Relaxed crystal structures

YAl7Si16O40(O2)4 (P1), relaxed in r2SCAN+rVV10:
{"group": "P1", "cell": {"a": 10.523, "b": 10.428, "c": 10.527, "alpha": 63.31, "beta": 60.42, "gamma": 84.39}, "sites": [["Y", "1a", 0.0965, -0.0237, 0.6117], ["Al", "1a", 0.4297, 1.001, 0.4004], ["Al", "1a", 0.0924, -0.0008, 0.0857], ["Al", "1a", 0.4053, 0.9991, 0.9035], ["Al", "1a", 0.6026, -0.0013, 0.5926], ["Al", "1a", 0.9085, 0.9981, 0.3949], ["Al", "1a", 0.5846, 0.0018, 0.0937], ["Al", "1a", 0.8886, 1.0048, 0.9203], ["Si", "1a", 0.106, 0.3007, 0.6101], ["Si", "1a", 0.3792, 0.7055, 0.3965], ["Si", "1a", 0.211, 0.7051, 0.2193], ["Si", "1a", 0.286, 0.2961, 0.7751], ["Si", "1a", 0.1205, 0.291, 0.1059], ["Si", "1a", 0.3929, 0.6997, 0.896], ["Si", "1a", 0.2286, 0.6987, 0.7247], ["Si", "1a", 0.2959, 0.2936, 0.2784], ["Si", "1a", 0.614, 0.2939, 0.6047], ["Si", "1a", 0.8844, 0.7033, 0.3909], ["Si", "1a", 0.7037, 0.7043, 0.2291], ["Si", "1a", 0.7823, 0.3016, 0.7781], ["Si", "1a", 0.6189, 0.2984, 0.1049], ["Si", "1a", 0.8741, 0.7072, 0.9067], ["Si", "1a", 0.7209, 0.7024, 0.7199], ["Si", "1a", 0.7945, 0.2959, 0.2759], ["O", "1a", 0.0358, 0.9255, 0.4712], ["O", "1a", 0.4974, 0.0781, 0.4863], ["O", "1a", 0.0367, 0.6387, 0.3205], ["O", "1a", 0.4612, 0.359, 0.6648], ["O", "1a", 0.047, 0.1282, 0.7098], ["O", "1a", 0.4307, 0.8807, 0.3143], ["O", "1a", 0.1953, 0.352, 0.4128], ["O", "1a", 0.2936, 0.6305, 0.5975], ["O", "1a", 0.2159, 0.3398, 0.6579], ["O", "1a", 0.2688, 0.6732, 0.3455], ["O", "1a", 0.2292, 0.8795, 0.1027], ["O", "1a", 0.2672, 0.1186, 0.8807], ["O", "1a", 0.0201, 0.9282, 0.9961], ["O", "1a", 0.4602, 0.0681, 0.0078], ["O", "1a", 0.047, 0.6819, 0.8174], ["O", "1a", 0.469, 0.3676, 0.1716], ["O", "1a", 0.0696, 0.1185, 0.1769], ["O", "1a", 0.4357, 0.8774, 0.8074], ["O", "1a", 0.204, 0.3601, 0.9063], ["O", "1a", 0.3089, 0.6383, 0.0939], ["O", "1a", 0.23, 0.3229, 0.1587], ["O", "1a", 0.2844, 0.6453, 0.8552], ["O", "1a", 0.2832, 0.871, 0.6086], ["O", "1a", 0.2954, 0.1216, 0.3794], ["O", "1a", 0.5647, 0.9411, 0.471], ["O", "1a", 0.9873, 0.0708, 0.4728], ["O", "1a", 0.5297, 0.6375, 0.3318], ["O", "1a", 0.9563, 0.3722, 0.666], ["O", "1a", 0.5692, 0.1171, 0.6897], ["O", "1a", 0.9303, 0.879, 0.3041], ["O", "1a", 0.7019, 0.359, 0.4062], ["O", "1a", 0.808, 0.6396, 0.5887], ["O", "1a", 0.716, 0.3356, 0.6591], ["O", "1a", 0.7681, 0.6639, 0.3511], ["O", "1a", 0.7192, 0.881, 0.1238], ["O", "1a", 0.7575, 0.125, 0.893], ["O", "1a", 0.521, 0.9269, 1.0011], ["O", "1a", 0.9622, 0.0678, 0.0115], ["O", "1a", 0.5461, 0.6371, 0.8301], ["O", "1a", 0.9701, 0.3608, 0.1696], ["O", "1a", 0.5745, 0.1228, 0.181], ["O", "1a", 0.8836, 0.8808, 0.8435], ["O", "1a", 0.6966, 0.3676, 0.9064], ["O", "1a", 0.7941, 0.6332, 0.1047], ["O", "1a", 0.7323, 0.3321, 0.152], ["O", "1a", 0.7868, 0.6587, 0.8418], ["O", "1a", 0.7385, 0.8785, 0.6111], ["O", "1a", 0.7765, 0.1216, 0.3887]]}

InAl7Si16O40(O2)4 (P1), relaxed in r2SCAN+rVV10:
{"group": "P1", "cell": {"a": 10.509, "b": 10.401, "c": 10.526, "alpha": 63.38, "beta": 60.18, "gamma": 84.5}, "sites": [["In", "1a", 0.0977, -0.0002, 0.597], ["Al", "1a", 0.4209, 0.9987, 0.4013], ["Al", "1a", 0.0939, 0.0007, 0.0924], ["Al", "1a", 0.4067, 1, 0.9065], ["Al", "1a", 0.5943, -0.0005, 0.5938], ["Al", "1a", 0.9026, 0.9996, 0.4016], ["Al", "1a", 0.5916, 0.0004, 0.0917], ["Al", "1a", 0.9001, 1.0012, 0.9197], ["Si", "1a", 0.116, 0.3024, 0.61], ["Si", "1a", 0.3825, 0.7031, 0.3959], ["Si", "1a", 0.2103, 0.705, 0.2229], ["Si", "1a", 0.2906, 0.2985, 0.7786], ["Si", "1a", 0.1179, 0.2944, 0.1088], ["Si", "1a", 0.387, 0.7021, 0.8968], ["Si", "1a", 0.2189, 0.6969, 0.7254], ["Si", "1a", 0.2972, 0.2985, 0.274], ["Si", "1a", 0.6174, 0.2943, 0.6059], ["Si", "1a", 0.8828, 0.704, 0.3942], ["Si", "1a", 0.7078, 0.7017, 0.2266], ["Si", "1a", 0.7901, 0.2986, 0.7761], ["Si", "1a", 0.6208, 0.2973, 0.1029], ["Si", "1a", 0.8814, 0.7027, 0.9018], ["Si", "1a", 0.7146, 0.704, 0.7224], ["Si", "1a", 0.7907, 0.2967, 0.2766], ["O", "1a", 0.0207, 0.9255, 0.4888], ["O", "1a", 0.479, 0.072, 0.4983], ["O", "1a", 0.0353, 0.6389, 0.3257], ["O", "1a", 0.4665, 0.3612, 0.6737], ["O", "1a", 0.0611, 0.1276, 0.7101], ["O", "1a", 0.4338, 0.8792, 0.3114], ["O", "1a", 0.2013, 0.3529, 0.4131], ["O", "1a", 0.3016, 0.6314, 0.5956], ["O", "1a", 0.2275, 0.3428, 0.6548], ["O", "1a", 0.2702, 0.6686, 0.3481], ["O", "1a", 0.231, 0.881, 0.1097], ["O", "1a", 0.269, 0.1209, 0.8868], ["O", "1a", 0.0243, 0.9281, 1.0032], ["O", "1a", 0.4699, 0.0712, 0.0032], ["O", "1a", 0.0399, 0.6475, 0.8283], ["O", "1a", 0.4714, 0.368, 0.1677], ["O", "1a", 0.0692, 0.1198, 0.1851], ["O", "1a", 0.431, 0.8794, 0.812], ["O", "1a", 0.202, 0.3624, 0.9091], ["O", "1a", 0.3038, 0.6386, 0.0956], ["O", "1a", 0.2276, 0.3324, 0.1577], ["O", "1a", 0.279, 0.656, 0.8509], ["O", "1a", 0.2567, 0.8722, 0.6083], ["O", "1a", 0.2913, 0.1233, 0.3707], ["O", "1a", 0.5423, 0.9318, 0.4885], ["O", "1a", 0.9654, 0.0747, 0.4903], ["O", "1a", 0.533, 0.6354, 0.329], ["O", "1a", 0.9644, 0.3706, 0.6683], ["O", "1a", 0.5682, 0.1183, 0.689], ["O", "1a", 0.9299, 0.8798, 0.3095], ["O", "1a", 0.6981, 0.36, 0.4073], ["O", "1a", 0.8031, 0.639, 0.5927], ["O", "1a", 0.7285, 0.3316, 0.6533], ["O", "1a", 0.77, 0.6644, 0.35], ["O", "1a", 0.7259, 0.8788, 0.1181], ["O", "1a", 0.7678, 0.122, 0.8907], ["O", "1a", 0.5279, 0.9288, 0.9966], ["O", "1a", 0.9641, 0.0682, 0.0163], ["O", "1a", 0.5393, 0.6368, 0.8325], ["O", "1a", 0.9662, 0.3614, 0.1743], ["O", "1a", 0.5756, 0.1207, 0.1832], ["O", "1a", 0.9138, 0.8776, 0.8339], ["O", "1a", 0.6994, 0.3643, 0.9044], ["O", "1a", 0.7979, 0.6326, 0.1009], ["O", "1a", 0.7321, 0.3351, 0.1498], ["O", "1a", 0.7797, 0.6664, 0.8435], ["O", "1a", 0.7296, 0.8793, 0.6115], ["O", "1a", 0.7681, 0.1205, 0.3868]]}
